Relaxed structures from a DFT study of the reaction H2(g) + CH3* → H* + CH4(g) (exchange with a surface group; the molecule's H atom bonds to the surface group's C atom, and the rest of the molecule stays on the surface) at a surface Ga atom on otherwise clean GaAs(001)-c(4×4)α

They can include metastable forms and reference structures, such as a clean host or a free molecule. Learned potentials proposed many of the starting structures, and made any amorphous part.

A slab (As35Ga27H14), relaxed in r2SCAN+rVV10 with the first 28 atoms held:
76
Lattice="11.2954 0 0 0 11.2954 0 0 0 27.5" pbc="T T F"
H 0.589 0.589 6
H 6.237 0.589 6
H 2.235 2.235 6
H 7.882 2.235 6
H 5.058 5.058 6
H 10.706 5.058 6
H 0.589 6.237 6
H 6.237 6.237 6
H 2.235 7.882 6
H 7.882 7.882 6
H 5.058 10.706 6
H 10.706 10.706 6
As 1.412 1.412 6.994
As 7.06 1.412 6.994
As 4.236 4.236 6.994
As 9.883 4.236 6.994
As 1.412 7.06 6.994
As 7.06 7.06 6.994
As 4.236 9.883 6.994
As 9.883 9.883 6.994
Ga 2.824 0 8.406
Ga 8.472 0 8.406
Ga 0 2.824 8.406
Ga 5.648 2.824 8.406
Ga 2.824 5.648 8.406
Ga 8.472 5.648 8.406
Ga 0 8.472 8.406
Ga 5.648 8.472 8.406
As 9.874 1.437 9.813
As 4.232 1.461 9.822
As 1.46 4.232 9.822
As 7.094 4.208 9.813
As 4.206 7.094 9.813
As 9.89 7.103 9.821
As 1.436 9.876 9.814
As 7.103 9.888 9.819
Ga 0.028 0.029 11.219
Ga 5.695 0.051 11.21
Ga 5.609 5.61 11.176
Ga 0.052 5.694 11.212
Ga 8.597 8.598 11.247
Ga 2.904 2.905 11.279
Ga 8.552 2.885 11.254
Ga 2.885 8.553 11.254
As 7.089 7.088 12.433
As 1.461 1.459 12.598
As 10.011 4.239 12.637
As 4.24 10.009 12.636
As 7.12 1.471 12.657
As 1.47 7.12 12.658
As 4.269 4.269 12.771
As 9.968 9.969 12.756
Ga 8.443 5.658 13.815
Ga 5.657 8.442 13.815
Ga 2.845 0.151 14.122
Ga 8.687 0.288 14.136
Ga 0.153 2.842 14.123
Ga 0.287 8.688 14.137
Ga 5.657 2.748 14.159
Ga 2.75 5.657 14.159
As 9.926 7.05 15.211
As 7.051 9.923 15.213
As 7.118 4.362 15.432
As 4.364 7.117 15.433
As 10.178 1.395 15.711
As 4.228 1.459 15.678
As 1.461 4.229 15.677
As 1.397 10.178 15.71
Ga 9.28 3.558 16.131
Ga 3.555 9.275 16.135
As 8.03 8.027 16.458
As 10.871 5.376 16.799
Ga 6.194 6.192 16.755
As 5.374 10.866 16.798
H 8.635 8.639 17.703
H 6.044 6.043 18.285
